Relaxed structures from a DFT study of the reaction Mo((CH3)3CN)2(N(CH3)2)2* → Mo(CH3C(CH2)(CH3)N)((CH3)3CN)(N(CH3)2)2* + H* on Mo(110) precovered with 3.4 N(CH3)2 per nm²

They can include metastable forms and reference structures, such as a clean host or a free molecule. Learned potentials proposed many of the starting structures, and made any amorphous part.

A slab (C12H36Mo100N6), relaxed in rev-vdW-DF2 with the first 50 atoms held:
154
Lattice="13.6343 0 0 -4.5448 12.8545 0 0 0 25" pbc="T T F"
Mo 0 0 6
Mo 2.727 0 6
Mo 5.454 0 6
Mo 8.181 0 6
Mo 10.907 0 6
Mo -0.909 2.571 6
Mo 1.818 2.571 6
Mo 4.545 2.571 6
Mo 7.272 2.571 6
Mo 9.998 2.571 6
Mo -1.818 5.142 6
Mo 0.909 5.142 6
Mo 3.636 5.142 6
Mo 6.363 5.142 6
Mo 9.089 5.142 6
Mo -2.727 7.713 6
Mo 0 7.713 6
Mo 2.727 7.713 6
Mo 5.454 7.713 6
Mo 8.181 7.713 6
Mo -3.636 10.284 6
Mo -0.909 10.284 6
Mo 1.818 10.284 6
Mo 4.545 10.284 6
Mo 7.272 10.284 6
Mo 0.909 1.286 8.226
Mo 3.636 1.286 8.226
Mo 6.363 1.286 8.226
Mo 9.089 1.286 8.226
Mo 11.816 1.286 8.226
Mo 0 3.856 8.226
Mo 2.727 3.856 8.226
Mo 5.454 3.856 8.226
Mo 8.181 3.856 8.226
Mo 10.907 3.856 8.226
Mo -0.909 6.427 8.226
Mo 1.818 6.427 8.226
Mo 4.545 6.427 8.226
Mo 7.272 6.427 8.226
Mo 9.999 6.427 8.226
Mo -1.818 8.998 8.226
Mo 0.909 8.998 8.226
Mo 3.636 8.998 8.226
Mo 6.363 8.998 8.226
Mo 9.089 8.998 8.226
Mo -2.727 11.569 8.226
Mo 0 11.569 8.226
Mo 2.727 11.569 8.226
Mo 5.454 11.569 8.226
Mo 8.181 11.569 8.226
Mo 2.728 -0.001 10.441
Mo 8.186 0.003 10.439
Mo 1.818 2.569 10.447
Mo 11.797 5.161 10.441
Mo 0.012 7.716 10.441
Mo 2.716 7.721 10.447
Mo 5.45 7.717 10.44
Mo 4.546 10.287 10.45
Mo 7.299 10.253 10.448
Mo 9.988 10.286 10.437
Mo 0.906 12.847 10.446
Mo 13.607 0.011 10.47
Mo 4.522 2.575 10.455
Mo 7.267 2.583 10.462
Mo 10.021 2.567 10.492
Mo 12.678 2.588 10.504
Mo 0.917 5.132 10.456
Mo 3.63 5.139 10.472
Mo 6.382 5.131 10.452
Mo 9.135 5.12 10.481
Mo 8.197 7.705 10.454
Mo 10.874 7.738 10.462
Mo -0.906 10.282 10.451
Mo 1.821 10.284 10.46
Mo 6.39 12.846 10.473
Mo 6.337 1.228 12.535
Mo 9.114 1.242 12.54
Mo 0.932 1.312 12.549
Mo -0.008 3.845 12.529
Mo -0.893 6.444 12.52
Mo 7.279 6.429 12.526
Mo 4.573 6.461 12.538
Mo 5.433 11.532 12.547
Mo 3.62 1.311 12.573
Mo 9.97 6.422 12.648
Mo -1.829 9.038 12.56
Mo 0.928 8.99 12.601
Mo 3.608 9.008 12.586
Mo 6.361 8.998 12.558
Mo 0.003 11.549 12.592
Mo 2.71 11.544 12.595
Mo -2.679 11.568 12.551
Mo 8.245 11.591 12.639
Mo 8.092 3.794 12.677
Mo 2.816 3.912 12.712
Mo 5.447 3.888 12.68
Mo 1.767 6.408 12.674
Mo 11.81 1.248 12.898
Mo 10.906 3.869 12.88
Mo 9.082 9 12.872
N 2.314 5.227 14.441
H 8.915 1.979 14.525
N 6.669 3.627 14.482
N 10.713 5.508 14.463
N 8.029 12.703 14.491
H 6.716 1.444 14.628
N 11.029 2.433 14.569
H -0.852 6.251 14.574
H 0.795 0.951 14.733
H 0.389 4.383 14.773
H 4.238 6.135 14.768
H 6.955 8.076 14.945
N 8.894 8.938 14.893
H 6.129 11.881 15.01
H 8.851 4.755 15.062
H 6.635 5.679 15.063
C 0.197 0.134 15.206
C 9.786 2.017 15.228
C 6.482 2.367 15.218
C -1.807 6.16 15.156
H -0.633 2.787 15.254
C 1.269 4.733 15.343
C 3.328 5.817 15.32
H -2.837 9.76 15.33
H -3.69 12.104 15.279
C 6.535 4.676 15.509
C 9.675 5.337 15.483
H -2.081 7.174 15.493
C 7.114 12.087 15.466
H 5.45 2.274 15.601
C 7.727 8.475 15.63
H 9.88 1.042 15.729
C 11.988 2.688 15.655
H 9.286 6.312 15.823
H 2.928 6.709 15.839
C 9.901 9.386 15.848
H 7.525 11.132 15.826
H 9.465 2.758 15.983
H 1.641 3.888 15.954
H 5.554 4.612 16.006
H 0.913 5.531 16.025
H -1.487 5.578 16.043
H 7.178 2.298 16.08
H 3.66 5.086 16.082
H 0.002 0.496 16.235
H 11.726 3.605 16.209
H 7.264 9.29 16.221
H 7.3 4.558 16.301
H 11.982 1.861 16.387
H 10.072 4.814 16.376
H 7.989 7.676 16.354
H 6.96 12.734 16.352
H 10.2 8.555 16.519
H 9.508 10.19 16.503
